Relaxed structures from a DFT study of CO adsorbed on Mo(110) precovered with 10.7 O per nm²

They can include metastable forms and reference structures, such as a clean host or a free molecule. Learned potentials proposed many of the starting structures, and made any amorphous part.

A slab (Mo64O12), relaxed in rev-vdW-DF2 with the first 32 atoms held:
76
Lattice="10.9074 0 0 -3.6358 10.2836 0 0 0 22.5" pbc="T T F"
Mo 0 0 6
Mo 2.727 0 6
Mo 5.454 0 6
Mo 8.181 0 6
Mo -0.909 2.571 6
Mo 1.818 2.571 6
Mo 4.545 2.571 6
Mo 7.272 2.571 6
Mo -1.818 5.142 6
Mo 0.909 5.142 6
Mo 3.636 5.142 6
Mo 6.363 5.142 6
Mo -2.727 7.713 6
Mo 0 7.713 6
Mo 2.727 7.713 6
Mo 5.454 7.713 6
Mo 0.909 1.285 8.226
Mo 3.636 1.285 8.226
Mo 6.363 1.285 8.226
Mo 9.089 1.285 8.226
Mo 0 3.856 8.226
Mo 2.727 3.856 8.226
Mo 5.454 3.856 8.226
Mo 8.181 3.856 8.226
Mo -0.909 6.427 8.226
Mo 1.818 6.427 8.226
Mo 4.545 6.427 8.226
Mo 7.272 6.427 8.226
Mo -1.818 8.998 8.226
Mo 0.909 8.998 8.226
Mo 3.636 8.998 8.226
Mo 6.363 8.998 8.226
Mo -0.857 2.533 10.442
Mo -0.939 10.281 10.445
Mo 4.518 10.27 10.449
Mo 7.239 10.275 10.439
Mo 5.436 0.005 10.483
Mo 1.854 2.539 10.458
Mo 7.305 2.534 10.489
Mo 4.566 2.563 10.451
Mo -1.738 5.118 10.49
Mo 0.977 5.13 10.482
Mo 3.702 5.139 10.473
Mo 6.44 5.145 10.467
Mo -2.704 7.715 10.487
Mo 0.023 7.717 10.495
Mo 2.733 7.708 10.465
Mo 5.464 7.71 10.473
Mo 8.519 3.761 12.643
Mo 8.903 1.095 12.705
Mo 0.652 1.193 12.67
Mo 3.404 1.202 12.672
Mo 6.103 1.291 12.714
Mo 0.447 3.871 12.687
Mo 3.131 3.883 12.706
Mo 5.831 3.939 12.68
Mo -0.778 6.332 12.749
Mo 1.975 6.379 12.743
Mo 4.684 6.399 12.737
Mo 7.433 6.364 12.738
Mo -1.912 8.939 12.675
Mo 0.793 8.946 12.69
Mo 3.542 8.912 12.695
Mo 6.303 8.903 12.664
O -0.882 2.531 13.638
O 1.932 2.45 13.667
O 4.705 2.499 13.674
O 7.442 0.361 13.852
O 8.736 5.336 13.889
O 0.578 5.436 13.943
O 3.311 5.455 13.943
O 6.037 5.453 13.942
O -0.575 8.027 13.877
O 7.643 8.043 13.896
O 2.117 8.065 13.911
O 4.93 8.07 13.902

A slab (Mo64O12), relaxed in rev-vdW-DF2 with the first 32 atoms held:
76
Lattice="10.9074 0 0 -3.6358 10.2836 0 0 0 22.5" pbc="T T F"
Mo 0 0 6
Mo 2.727 0 6
Mo 5.454 0 6
Mo 8.181 0 6
Mo -0.909 2.571 6
Mo 1.818 2.571 6
Mo 4.545 2.571 6
Mo 7.272 2.571 6
Mo -1.818 5.142 6
Mo 0.909 5.142 6
Mo 3.636 5.142 6
Mo 6.363 5.142 6
Mo -2.727 7.713 6
Mo 0 7.713 6
Mo 2.727 7.713 6
Mo 5.454 7.713 6
Mo 0.909 1.285 8.226
Mo 3.636 1.285 8.226
Mo 6.363 1.285 8.226
Mo 9.089 1.285 8.226
Mo 0 3.856 8.226
Mo 2.727 3.856 8.226
Mo 5.454 3.856 8.226
Mo 8.181 3.856 8.226
Mo -0.909 6.427 8.226
Mo 1.818 6.427 8.226
Mo 4.545 6.427 8.226
Mo 7.272 6.427 8.226
Mo -1.818 8.998 8.226
Mo 0.909 8.998 8.226
Mo 3.636 8.998 8.226
Mo 6.363 8.998 8.226
Mo 2.724 0 10.429
Mo 1.843 2.522 10.435
Mo 5.459 0.007 10.458
Mo -0.863 2.543 10.486
Mo 4.529 2.574 10.471
Mo 7.268 2.564 10.483
Mo -1.761 5.118 10.496
Mo 0.972 5.109 10.468
Mo 3.669 5.132 10.475
Mo 6.384 5.14 10.47
Mo -2.706 7.694 10.478
Mo 0.021 7.709 10.485
Mo 2.746 7.701 10.489
Mo 5.456 7.716 10.469
Mo 4.557 10.268 10.463
Mo 7.258 10.266 10.459
Mo 6.346 1.27 12.589
Mo 8.324 3.851 12.649
Mo -1.82 8.902 12.642
Mo 0.894 0.999 12.696
Mo 3.576 1.274 12.652
Mo 9.06 1.256 12.74
Mo 0.236 3.736 12.657
Mo 2.878 4.01 12.719
Mo 1.911 6.417 12.677
Mo 7.387 6.395 12.723
Mo 4.701 6.454 12.713
Mo 6.365 8.907 12.718
Mo 0.85 8.988 12.665
Mo 5.669 3.896 12.806
Mo -0.725 6.282 12.755
Mo 3.598 9.019 12.76
O 1.952 2.474 13.666
O 4.979 2.28 13.789
O 9.67 2.928 13.816
O -0.487 7.98 13.847
O 10.395 0.282 13.914
O 7.589 0.424 13.901
O 8.738 5.422 13.886
O 3.234 5.537 13.915
O 6 5.471 13.944
O 7.747 8.032 13.892
O 2.155 8.054 13.861
O 4.93 8.081 13.939

A slab (Mo64O12), relaxed in rev-vdW-DF2 with the first 32 atoms held:
76
Lattice="10.9074 0 0 -3.6358 10.2836 0 0 0 22.5" pbc="T T F"
Mo 0 0 6
Mo 2.727 0 6
Mo 5.454 0 6
Mo 8.181 0 6
Mo -0.909 2.571 6
Mo 1.818 2.571 6
Mo 4.545 2.571 6
Mo 7.272 2.571 6
Mo -1.818 5.142 6
Mo 0.909 5.142 6
Mo 3.636 5.142 6
Mo 6.363 5.142 6
Mo -2.727 7.713 6
Mo 0 7.713 6
Mo 2.727 7.713 6
Mo 5.454 7.713 6
Mo 0.909 1.285 8.226
Mo 3.636 1.285 8.226
Mo 6.363 1.285 8.226
Mo 9.089 1.285 8.226
Mo 0 3.856 8.226
Mo 2.727 3.856 8.226
Mo 5.454 3.856 8.226
Mo 8.181 3.856 8.226
Mo -0.909 6.427 8.226
Mo 1.818 6.427 8.226
Mo 4.545 6.427 8.226
Mo 7.272 6.427 8.226
Mo -1.818 8.998 8.226
Mo 0.909 8.998 8.226
Mo 3.636 8.998 8.226
Mo 6.363 8.998 8.226
Mo 2.707 0.079 10.433
Mo 7.266 2.539 10.427
Mo 6.367 5.112 10.444
Mo 4.545 10.249 10.441
Mo 5.441 0.001 10.463
Mo 10.867 0.02 10.515
Mo 1.768 2.648 10.478
Mo 4.536 2.593 10.499
Mo 9.951 2.589 10.459
Mo 0.869 5.201 10.48
Mo 3.63 5.169 10.495
Mo 9.054 5.155 10.457
Mo 2.721 7.716 10.466
Mo 5.47 7.702 10.497
Mo 8.154 7.735 10.478
Mo -0.018 7.768 10.463
Mo -1.839 9.346 12.622
Mo 8.904 1.066 12.664
Mo 6.299 1.194 12.654
Mo 3.528 1.383 12.675
Mo 0.75 1.596 12.726
Mo 8.162 3.574 12.672
Mo 5.441 3.754 12.686
Mo 2.593 3.97 12.732
Mo -0.129 4.202 12.702
Mo 7.281 6.155 12.673
Mo 4.542 6.315 12.696
Mo 1.728 6.549 12.739
Mo -1 6.782 12.683
Mo 3.586 8.893 12.684
Mo 0.809 9.136 12.728
Mo 6.496 8.724 12.891
O 9.94 2.561 13.67
O 8.982 5.169 13.664
O 8.128 7.733 13.66
O 5.087 9.713 13.847
O -3.154 10.203 13.821
O 4.995 2.139 13.857
O 2.238 2.299 13.904
O 4.14 4.708 13.877
O 1.291 4.921 13.938
O 3.26 7.269 13.905
O 0.39 7.545 13.924
O 2.283 9.912 13.881

A slab (Mo64O12), relaxed in rev-vdW-DF2 with the first 32 atoms held:
76
Lattice="10.9074 0 0 -3.6358 10.2836 0 0 0 22.5" pbc="T T F"
Mo 0 0 6
Mo 2.727 0 6
Mo 5.454 0 6
Mo 8.181 0 6
Mo -0.909 2.571 6
Mo 1.818 2.571 6
Mo 4.545 2.571 6
Mo 7.272 2.571 6
Mo -1.818 5.142 6
Mo 0.909 5.142 6
Mo 3.636 5.142 6
Mo 6.363 5.142 6
Mo -2.727 7.713 6
Mo 0 7.713 6
Mo 2.727 7.713 6
Mo 5.454 7.713 6
Mo 0.909 1.285 8.226
Mo 3.636 1.285 8.226
Mo 6.363 1.285 8.226
Mo 9.089 1.285 8.226
Mo 0 3.856 8.226
Mo 2.727 3.856 8.226
Mo 5.454 3.856 8.226
Mo 8.181 3.856 8.226
Mo -0.909 6.427 8.226
Mo 1.818 6.427 8.226
Mo 4.545 6.427 8.226
Mo 7.272 6.427 8.226
Mo -1.818 8.998 8.226
Mo 0.909 8.998 8.226
Mo 3.636 8.998 8.226
Mo 6.363 8.998 8.226
Mo -1.805 5.146 10.436
Mo 5.458 0.01 10.464
Mo 10.854 0.036 10.458
Mo 2.687 0.06 10.492
Mo 7.289 2.537 10.457
Mo 1.782 2.635 10.471
Mo 4.55 2.582 10.483
Mo 9.961 2.599 10.469
Mo 6.382 5.106 10.502
Mo 0.894 5.202 10.474
Mo 3.621 5.16 10.461
Mo 2.727 7.72 10.484
Mo 5.441 7.684 10.452
Mo 8.143 7.719 10.485
Mo -0.016 7.776 10.456
Mo 4.53 10.257 10.457
Mo 5.439 3.772 12.615
Mo 9.137 0.984 12.664
Mo 3.504 1.35 12.672
Mo 0.759 1.7 12.693
Mo 8.181 3.661 12.7
Mo 2.688 3.947 12.748
Mo -0.087 4.209 12.693
Mo 7.384 6.247 12.658
Mo 4.526 6.331 12.715
Mo 1.759 6.527 12.737
Mo -0.932 6.783 12.665
Mo 6.255 8.767 12.709
Mo 3.559 8.937 12.678
Mo 0.814 9.108 12.713
Mo -2.013 9.254 12.653
Mo 6.335 1.199 12.772
O 9.943 2.577 13.692
O 8.991 5.288 13.702
O 7.269 10.265 13.665
O 2.266 2.307 13.916
O 6.77 2.8 13.885
O 4.213 4.675 13.918
O 1.354 4.911 13.939
O 6.056 7.161 13.876
O 3.252 7.354 13.899
O 0.42 7.498 13.936
O 2.256 9.926 13.923
O -0.586 10.021 13.852

A slab (CMo64O13), relaxed in rev-vdW-DF2 with the first 32 atoms held:
78
Lattice="10.9074 0 0 -3.6358 10.2836 0 0 0 22.5" pbc="T T F"
Mo 0 0 6
Mo 2.727 0 6
Mo 5.454 0 6
Mo 8.181 0 6
Mo -0.909 2.571 6
Mo 1.818 2.571 6
Mo 4.545 2.571 6
Mo 7.272 2.571 6
Mo -1.818 5.142 6
Mo 0.909 5.142 6
Mo 3.636 5.142 6
Mo 6.363 5.142 6
Mo -2.727 7.713 6
Mo 0 7.713 6
Mo 2.727 7.713 6
Mo 5.454 7.713 6
Mo 0.909 1.285 8.226
Mo 3.636 1.285 8.226
Mo 6.363 1.285 8.226
Mo 9.089 1.285 8.226
Mo 0 3.856 8.226
Mo 2.727 3.856 8.226
Mo 5.454 3.856 8.226
Mo 8.181 3.856 8.226
Mo -0.909 6.427 8.226
Mo 1.818 6.427 8.226
Mo 4.545 6.427 8.226
Mo 7.272 6.427 8.226
Mo -1.818 8.998 8.226
Mo 0.909 8.998 8.226
Mo 3.636 8.998 8.226
Mo 6.363 8.998 8.226
Mo 4.513 2.579 10.448
Mo 9.979 2.56 10.441
Mo 0.981 5.114 10.446
Mo 2.794 7.71 10.448
Mo -0.899 10.277 10.423
Mo 0.014 0 10.47
Mo 1.792 2.576 10.497
Mo 7.233 2.569 10.463
Mo -1.791 5.116 10.502
Mo 3.706 5.117 10.506
Mo 6.406 5.173 10.463
Mo -2.652 7.719 10.464
Mo 0.073 7.686 10.476
Mo 5.534 7.71 10.489
Mo 1.834 10.271 10.473
Mo 4.559 10.275 10.452
Mo 3.567 1.123 12.642
Mo -0.577 6.33 12.625
Mo 2.286 6.447 12.64
Mo 0.854 1.186 12.656
Mo 6.295 1.194 12.657
Mo 8.996 1.175 12.696
Mo -0.265 3.667 12.726
Mo 5.063 3.693 12.75
Mo 7.93 3.756 12.655
Mo -1.636 8.947 12.707
Mo 1.043 8.908 12.738
Mo 3.783 8.939 12.711
Mo 6.522 8.987 12.729
Mo 4.973 6.493 12.813
Mo 7.704 6.543 12.777
Mo 2.337 3.815 12.887
C 6.534 4.851 13.629
O 0.897 5.093 13.644
O 3.646 5.25 13.737
O 3.686 2.736 13.849
O 2.162 0.319 13.893
O 4.94 0.298 13.866
O 7.589 0.32 13.899
O 10.394 0.364 13.899
O 9.267 2.865 13.886
O -0.331 7.905 13.863
O 2.399 8.014 13.923
O 5.114 8.134 13.952
O 7.913 8.123 13.956
O 6.361 5.938 14.347

A slab (CMo64O13), relaxed in rev-vdW-DF2 with the first 32 atoms held:
78
Lattice="10.9074 0 0 -3.6358 10.2836 0 0 0 22.5" pbc="T T F"
Mo 0 0 6
Mo 2.727 0 6
Mo 5.454 0 6
Mo 8.181 0 6
Mo -0.909 2.571 6
Mo 1.818 2.571 6
Mo 4.545 2.571 6
Mo 7.272 2.571 6
Mo -1.818 5.142 6
Mo 0.909 5.142 6
Mo 3.636 5.142 6
Mo 6.363 5.142 6
Mo -2.727 7.713 6
Mo 0 7.713 6
Mo 2.727 7.713 6
Mo 5.454 7.713 6
Mo 0.909 1.285 8.226
Mo 3.636 1.285 8.226
Mo 6.363 1.285 8.226
Mo 9.089 1.285 8.226
Mo 0 3.856 8.226
Mo 2.727 3.856 8.226
Mo 5.454 3.856 8.226
Mo 8.181 3.856 8.226
Mo -0.909 6.427 8.226
Mo 1.818 6.427 8.226
Mo 4.545 6.427 8.226
Mo 7.272 6.427 8.226
Mo -1.818 8.998 8.226
Mo 0.909 8.998 8.226
Mo 3.636 8.998 8.226
Mo 6.363 8.998 8.226
Mo 4.5 2.561 10.412
Mo 3.686 5.126 10.447
Mo 1.78 2.577 10.483
Mo 7.259 2.569 10.455
Mo 9.99 2.558 10.467
Mo -1.801 5.128 10.501
Mo 0.972 5.103 10.463
Mo 6.373 5.163 10.48
Mo -2.667 7.72 10.46
Mo 0.077 7.693 10.478
Mo 2.797 7.7 10.462
Mo 5.518 7.697 10.5
Mo -3.627 10.279 10.457
Mo -0.888 10.279 10.462
Mo 1.846 10.28 10.482
Mo 4.565 10.276 10.46
Mo 3.6 1.171 12.645
Mo 5.174 3.698 12.587
Mo 8.026 3.802 12.643
Mo -0.614 6.385 12.628
Mo 0.887 1.163 12.707
Mo 6.286 1.225 12.665
Mo 9.027 1.212 12.714
Mo 2.281 6.423 12.679
Mo 1.057 8.895 12.734
Mo 3.793 8.95 12.713
Mo -1.644 8.954 12.714
Mo 6.523 9.013 12.731
Mo -0.184 3.748 12.759
Mo 2.484 3.688 12.803
Mo 4.932 6.493 12.827
Mo 7.691 6.568 12.78
C 6.583 4.847 13.629
O 3.759 4.977 13.664
O 0.783 5.329 13.674
O 2.266 0.311 13.899
O 4.927 0.295 13.859
O 7.595 0.345 13.889
O 10.373 0.341 13.936
O 1.187 2.752 13.94
O 9.296 2.9 13.884
O -0.33 7.951 13.888
O 2.401 8.004 13.926
O 5.115 8.122 13.954
O 7.9 8.148 13.966
O 6.34 5.916 14.35

A slab (CMo64O13), relaxed in rev-vdW-DF2 with the first 32 atoms held:
78
Lattice="10.9074 0 0 -3.6358 10.2836 0 0 0 22.5" pbc="T T F"
Mo 0 0 6
Mo 2.727 0 6
Mo 5.454 0 6
Mo 8.181 0 6
Mo -0.909 2.571 6
Mo 1.818 2.571 6
Mo 4.545 2.571 6
Mo 7.272 2.571 6
Mo -1.818 5.142 6
Mo 0.909 5.142 6
Mo 3.636 5.142 6
Mo 6.363 5.142 6
Mo -2.727 7.713 6
Mo 0 7.713 6
Mo 2.727 7.713 6
Mo 5.454 7.713 6
Mo 0.909 1.285 8.226
Mo 3.636 1.285 8.226
Mo 6.363 1.285 8.226
Mo 9.089 1.285 8.226
Mo 0 3.856 8.226
Mo 2.727 3.856 8.226
Mo 5.454 3.856 8.226
Mo 8.181 3.856 8.226
Mo -0.909 6.427 8.226
Mo 1.818 6.427 8.226
Mo 4.545 6.427 8.226
Mo 7.272 6.427 8.226
Mo -1.818 8.998 8.226
Mo 0.909 8.998 8.226
Mo 3.636 8.998 8.226
Mo 6.363 8.998 8.226
Mo -0.874 2.547 10.432
Mo 7.275 2.544 10.417
Mo -1.8 5.152 10.435
Mo -2.712 7.705 10.449
Mo 1.835 2.559 10.483
Mo 4.556 2.564 10.47
Mo 0.933 5.114 10.475
Mo 3.663 5.117 10.5
Mo 6.393 5.111 10.468
Mo 0.025 7.703 10.46
Mo 2.762 7.688 10.485
Mo 5.503 7.68 10.504
Mo -3.599 10.258 10.49
Mo -0.9 10.282 10.464
Mo 1.832 10.27 10.49
Mo 4.59 10.26 10.494
Mo 8.297 3.739 12.583
Mo -0.843 6.413 12.557
Mo 6.416 1.207 12.652
Mo 9.106 1.202 12.673
Mo 3.69 1.255 12.722
Mo 2.829 3.828 12.731
Mo 0.043 3.858 12.672
Mo 4.652 6.32 12.735
Mo 3.752 8.892 12.731
Mo 6.49 8.88 12.746
Mo -1.683 8.957 12.708
Mo 1.005 8.987 12.673
Mo 0.926 1.285 12.752
Mo 5.576 3.741 12.751
Mo 7.379 6.309 12.754
Mo 1.87 6.44 12.753
O 0.372 5.535 13.843
O 2.294 0.287 13.89
O 5.034 0.309 13.866
O 7.715 0.318 13.868
O 10.423 0.3 13.874
O 4.162 2.878 13.917
O 1.313 2.951 13.887
O 6.016 5.362 13.913
O 3.202 5.482 13.909
O 7.93 7.894 13.89
O 5.062 7.976 13.905
O 2.26 8.065 13.914
C 8.615 3.525 14.59
O 8.775 3.416 15.73

A slab (Mo64O12), relaxed in rev-vdW-DF2 with the first 32 atoms held:
76
Lattice="10.9074 0 0 -3.6358 10.2836 0 0 0 22.5" pbc="T T F"
Mo 0 0 6
Mo 2.727 0 6
Mo 5.454 0 6
Mo 8.181 0 6
Mo -0.909 2.571 6
Mo 1.818 2.571 6
Mo 4.545 2.571 6
Mo 7.272 2.571 6
Mo -1.818 5.142 6
Mo 0.909 5.142 6
Mo 3.636 5.142 6
Mo 6.363 5.142 6
Mo -2.727 7.713 6
Mo 0 7.713 6
Mo 2.727 7.713 6
Mo 5.454 7.713 6
Mo 0.909 1.285 8.226
Mo 3.636 1.285 8.226
Mo 6.363 1.285 8.226
Mo 9.089 1.285 8.226
Mo 0 3.856 8.226
Mo 2.727 3.856 8.226
Mo 5.454 3.856 8.226
Mo 8.181 3.856 8.226
Mo -0.909 6.427 8.226
Mo 1.818 6.427 8.226
Mo 4.545 6.427 8.226
Mo 7.272 6.427 8.226
Mo -1.818 8.998 8.226
Mo 0.909 8.998 8.226
Mo 3.636 8.998 8.226
Mo 6.363 8.998 8.226
Mo -0.873 2.546 10.426
Mo -2.725 7.718 10.441
Mo 2.731 0 10.458
Mo 1.827 2.561 10.479
Mo 4.541 2.567 10.46
Mo 7.29 2.571 10.453
Mo 0.926 5.114 10.476
Mo 3.659 5.114 10.488
Mo 6.377 5.121 10.453
Mo 9.087 5.138 10.467
Mo 0.028 7.701 10.455
Mo 2.775 7.677 10.496
Mo 5.501 7.685 10.493
Mo -3.605 10.268 10.485
Mo 1.839 10.269 10.487
Mo 4.584 10.267 10.497
Mo 8.247 3.766 12.573
Mo -0.849 6.439 12.555
Mo 3.67 1.232 12.71
Mo 6.387 1.197 12.652
Mo 9.083 1.236 12.673
Mo 5.524 3.677 12.735
Mo 2.806 3.817 12.721
Mo 0.007 3.868 12.672
Mo 4.647 6.322 12.732
Mo 1.886 6.429 12.749
Mo 3.77 8.886 12.739
Mo 6.481 8.916 12.728
Mo -1.659 8.996 12.693
Mo 1.007 8.977 12.671
Mo 0.897 1.304 12.756
Mo 7.44 6.391 12.762
O 6.865 4.774 13.809
O 0.368 5.556 13.833
O 2.268 0.308 13.901
O 5.009 0.296 13.87
O 7.693 0.309 13.863
O 10.403 0.324 13.874
O 4.139 2.87 13.917
O 1.295 2.965 13.884
O 3.244 5.474 13.902
O 5.09 7.935 13.902
O 7.923 7.951 13.887
O 2.264 8.059 13.914
